Relaxed surfaces of NbSeS (P-3m1)

Miller indices refer to the conventional cell with roughly a = 3.4 Å, c = 12.9 Å. A slab's termination, or an adsorbate's site, needn't be the most stable one. Unless it was free, the lattice is the bulk crystal's, which may come from another functional.

A (0001) slab (2 Nb, 2 S and 2 Se atoms), relaxed in r2SCAN+rVV10:
6
Lattice="3.4023 0 0 -1.7012 2.9465 0 0 0 24.0465" pbc="T T F"
Se 1.701 0.982 7.384
Nb 0 0 9.102
S 1.701 0.982 10.593
S 0 1.964 13.453
Nb 0 0 14.945
Se 0 1.964 16.663

A (0001) slab (2 Nb, 2 S and 2 Se atoms), relaxed in r2SCAN+rVV10:
6
Lattice="3.4023 0 0 -1.7012 2.9465 0 0 0 24.3616" pbc="T T F"
S 0 1.964 7.376
Nb 0 0 8.879
Se 0 1.964 10.589
Se 1.701 0.982 13.773
Nb 0 0 15.483
S 1.701 0.982 16.986
